Relaxed point defects in TaW7 (Im-3m)

Each is one defect in a periodic cell, named by the atoms that it adds and removes. Nearby atoms may have rearranged, and its site needn't be the most stable one. Unless it was free, the lattice is the bulk crystal's, which may come from another functional.

One interstitial S atom (STa8W56), relaxed in r2SCAN with the lattice free:
65
Lattice="6.3776 6.3776 -6.4529 6.3776 6.3776 6.4529 6.3776 -6.3776 6.4529" pbc="T T T"
W 7.928 4.737 -4.769
W 9.568 6.374 -3.143
W 4.841 1.647 -1.618
W 7.958 4.764 -1.618
W 9.568 6.374 -0.093
Ta 6.391 -0.003 0.025
Ta 12.745 -0.003 0.025
W 6.375 3.18 -0.007
W 9.568 3.165 -0.027
W 3.191 -0.003 0.512
W 7.931 4.734 1.532
W 11.206 4.734 1.532
W 11.206 8.015 1.532
W 7.98 1.586 1.608
W 11.157 1.586 1.608
W 4.831 -1.641 1.684
W 4.831 1.634 1.684
W 14.305 1.634 1.684
W 9.568 6.374 2.704
W 6.4 -0.003 3.244
W 9.568 -0.003 3.222
W 12.736 -0.003 3.244
W 6.385 3.19 3.224
Ta 9.568 3.174 3.191
W 12.751 3.19 3.224
Ta 15.946 3.206 3.245
W 12.774 6.374 3.185
Ta 15.946 9.543 3.245
W 12.751 9.559 3.224
W 7.918 -4.73 4.835
W 4.801 -1.614 4.835
W 7.986 -1.598 4.836
W 11.15 -1.598 4.836
W 4.801 1.607 4.835
W 7.986 1.592 4.836
W 11.15 1.592 4.836
W 14.335 1.607 4.835
W 7.918 4.724 4.835
W 11.219 4.724 4.835
W 14.351 4.792 4.834
S 9.568 6.374 4.835
W 14.351 7.957 4.834
W 6.384 -3.198 6.446
Ta 6.4 -0.003 6.424
W 9.568 -0.003 6.447
Ta 12.737 -0.003 6.424
W 6.384 3.191 6.446
W 12.753 3.191 6.446
W 15.946 3.207 6.426
W 15.946 6.374 6.447
W 9.568 -3.175 6.484
W 9.568 3.169 6.484
W 14.308 1.637 7.985
W 7.979 -1.592 8.061
W 11.158 -1.592 8.061
W 7.979 1.586 8.061
W 11.158 1.586 8.061
W 14.357 4.786 8.061
W 17.535 4.786 8.061
W 12.741 -0.003 9.638
Ta 15.946 3.197 9.644
W 9.568 -0.003 9.676
W 12.763 3.181 9.677
W 11.164 -1.585 11.287
W 11.164 1.579 11.287
